Relaxed structures: ZnInAlTe4

In ZnInAlTe4, one In atom in 5 was replaced by Zr, Hf or Hg. All runs used one cell of 35 atoms, in which the atoms and the lattice relaxed.

ZnInAlTe4 (I-4), relaxed in CAM-B3LYP (VASP):
{"group": "I-4", "cell": {"a": 6.18, "c": 12.044}, "sites": [["Al", "2c", 0, 0.5, 0.25], ["In", "2b", 0, 0, 0.5], ["Te", "8g", 0.236, 0.2464, 0.8646], ["Zn", "2a", 0, 0, 0]]}

Zr substituting for In in ZnInAlTe4 (I-4), 1 in 5, spin-polarized, relaxed in r2SCAN (our DFT code):
{"group": "I-4", "cell": {"a": 13.953, "c": 11.899}, "sites": [["Al", "2d", 0, 0.5, 0.75], ["Al", "8g", 0.0996, 0.7996, 0.2498], ["In", "8g", 0.1015, 0.2983, 0.0003], ["Te", "8g", 0.0434, 0.6465, 0.3625], ["Te", "8g", 0.0521, 0.1596, 0.6313], ["Te", "8g", 0.0525, 0.141, 0.1382], ["Te", "8g", 0.0552, 0.6536, 0.8621], ["Te", "8g", 0.2412, 0.2493, 0.3629], ["Zn", "2a", 0, 0, 0], ["Zn", "8g", 0.1005, 0.3059, 0.499], ["Zr", "2b", 0, 0, 0.5]]}

Zr substituting for In in ZnInAlTe4 (I-4), 1 in 5, spin-polarized, relaxed in PBEsol (our DFT code):
{"group": "I-4", "cell": {"a": 13.738, "c": 11.745}, "sites": [["Al", "2d", 0, 0.5, 0.75], ["Al", "8g", 0.0988, 0.7992, 0.2501], ["In", "8g", 0.1014, 0.2979, 0.9995], ["Te", "8g", 0.0418, 0.6418, 0.3601], ["Te", "8g", 0.0483, 0.1604, 0.6327], ["Te", "8g", 0.0569, 0.1389, 0.141], ["Te", "8g", 0.0575, 0.658, 0.8587], ["Te", "8g", 0.2391, 0.2457, 0.3595], ["Zn", "2a", 0, 0, 0], ["Zn", "8g", 0.1007, 0.3065, 0.4985], ["Zr", "2b", 0, 0, 0.5]]}

Zr substituting for In in ZnInAlTe4 (I-4), 1 in 5, spin-polarized, relaxed in HSE06 (VASP):
{"group": "I-4", "cell": {"a": 13.931, "c": 11.899}, "sites": [["Al", "2d", 0, 0.5, 0.75], ["Al", "8g", 0.0999, 0.7997, 0.2497], ["In", "8g", 0.1017, 0.2985, 0.0003], ["Te", "8g", 0.0442, 0.6464, 0.3618], ["Te", "8g", 0.0514, 0.1592, 0.6329], ["Te", "8g", 0.0527, 0.1421, 0.1385], ["Te", "8g", 0.0543, 0.6538, 0.8619], ["Te", "8g", 0.2418, 0.2489, 0.3627], ["Zn", "2a", 0, 0, 0], ["Zn", "8g", 0.1003, 0.3054, 0.4994], ["Zr", "2b", 0, 0, 0.5]]}

Hf substituting for In in ZnInAlTe4 (I-4), 1 in 5, spin-polarized, relaxed in r2SCAN (our DFT code):
{"group": "I-4", "cell": {"a": 13.949, "c": 11.885}, "sites": [["Al", "2d", 0, 0.5, 0.75], ["Al", "8g", 0.0988, 0.7999, 0.2504], ["Hf", "2b", 0, 0, 0.5], ["In", "8g", 0.1012, 0.2982, 0.0001], ["Te", "8g", 0.0434, 0.6463, 0.3625], ["Te", "8g", 0.0517, 0.158, 0.629], ["Te", "8g", 0.0531, 0.1408, 0.1384], ["Te", "8g", 0.0556, 0.6537, 0.8618], ["Te", "8g", 0.2418, 0.2497, 0.362], ["Zn", "2a", 0, 0, 0], ["Zn", "8g", 0.1009, 0.3059, 0.4983]]}

Hf substituting for In in ZnInAlTe4 (I-4), 1 in 5, spin-polarized, relaxed in PBEsol (our DFT code):
{"group": "I-4", "cell": {"a": 13.732, "c": 11.749}, "sites": [["Al", "2d", 0, 0.5, 0.75], ["Al", "8g", 0.0977, 0.7988, 0.2501], ["Hf", "2b", 0, 0, 0.5], ["In", "8g", 0.1011, 0.2979, 0.9991], ["Te", "8g", 0.0415, 0.6414, 0.3602], ["Te", "8g", 0.0484, 0.1585, 0.6309], ["Te", "8g", 0.0574, 0.1386, 0.141], ["Te", "8g", 0.0582, 0.658, 0.8582], ["Te", "8g", 0.2394, 0.2459, 0.3584], ["Zn", "2a", 0, 0, 0], ["Zn", "8g", 0.1011, 0.3067, 0.4976]]}

Hf substituting for In in ZnInAlTe4 (I-4), 1 in 5, spin-polarized, relaxed in HSE06 (VASP):
{"group": "I-4", "cell": {"a": 13.937, "c": 11.864}, "sites": [["Al", "2d", 0, 0.5, 0.75], ["Al", "8g", 0.0989, 0.8, 0.2504], ["Hf", "2b", 0, 0, 0.5], ["In", "8g", 0.1014, 0.2983, 0.0002], ["Te", "8g", 0.0443, 0.6461, 0.3617], ["Te", "8g", 0.0513, 0.1574, 0.6299], ["Te", "8g", 0.0533, 0.1417, 0.139], ["Te", "8g", 0.0546, 0.6539, 0.8614], ["Te", "8g", 0.2426, 0.2494, 0.3615], ["Zn", "2a", 0, 0, 0], ["Zn", "8g", 0.1008, 0.3057, 0.4984]]}

Hf substituting for In in ZnInAlTe4 (I-4), 1 in 5, spin-polarized, relaxed in CAM-B3LYP (VASP):
{"group": "I-4", "cell": {"a": 13.854, "c": 12.031}, "sites": [["Al", "2d", 0, 0.5, 0.75], ["Al", "8g", 0.0998, 0.8, 0.2496], ["Hf", "2b", 0, 0, 0.5], ["In", "8g", 0.1018, 0.299, 0.0002], ["Te", "8g", 0.0446, 0.648, 0.3642], ["Te", "8g", 0.0517, 0.1433, 0.1358], ["Te", "8g", 0.0519, 0.1574, 0.6318], ["Te", "8g", 0.0534, 0.6525, 0.864], ["Te", "8g", 0.2424, 0.2501, 0.3647], ["Zn", "2a", 0, 0, 0], ["Zn", "8g", 0.1003, 0.3042, 0.5006]]}

Hg substituting for In in ZnInAlTe4 (I-4), 1 in 5, relaxed in r2SCAN (our DFT code):
{"group": "I-4", "cell": {"a": 13.842, "c": 11.959}, "sites": [["Al", "2d", 0, 0.5, 0.75], ["Al", "8g", 0.1015, 0.8012, 0.251], ["Hg", "2b", 0, 0, 0.5], ["In", "8g", 0.101, 0.2992, 0.0004], ["Te", "8g", 0.0422, 0.6474, 0.3633], ["Te", "8g", 0.0465, 0.1597, 0.6379], ["Te", "8g", 0.0524, 0.1415, 0.1378], ["Te", "8g", 0.057, 0.6537, 0.8629], ["Te", "8g", 0.2403, 0.247, 0.3642], ["Zn", "2a", 0, 0, 0], ["Zn", "8g", 0.099, 0.2995, 0.5023]]}

Hg substituting for In in ZnInAlTe4 (I-4), 1 in 5, relaxed in PBEsol (our DFT code):
{"group": "I-4", "cell": {"a": 13.601, "c": 11.839}, "sites": [["Al", "2d", 0, 0.5, 0.75], ["Al", "8g", 0.1018, 0.8017, 0.251], ["Hg", "2b", 0, 0, 0.5], ["In", "8g", 0.1006, 0.2994, 0.0002], ["Te", "8g", 0.0403, 0.6433, 0.3604], ["Te", "8g", 0.0414, 0.1608, 0.6404], ["Te", "8g", 0.0568, 0.1395, 0.1404], ["Te", "8g", 0.0597, 0.6578, 0.8603], ["Te", "8g", 0.2383, 0.2425, 0.3616], ["Zn", "2a", 0, 0, 0], ["Zn", "8g", 0.0985, 0.2991, 0.5019]]}
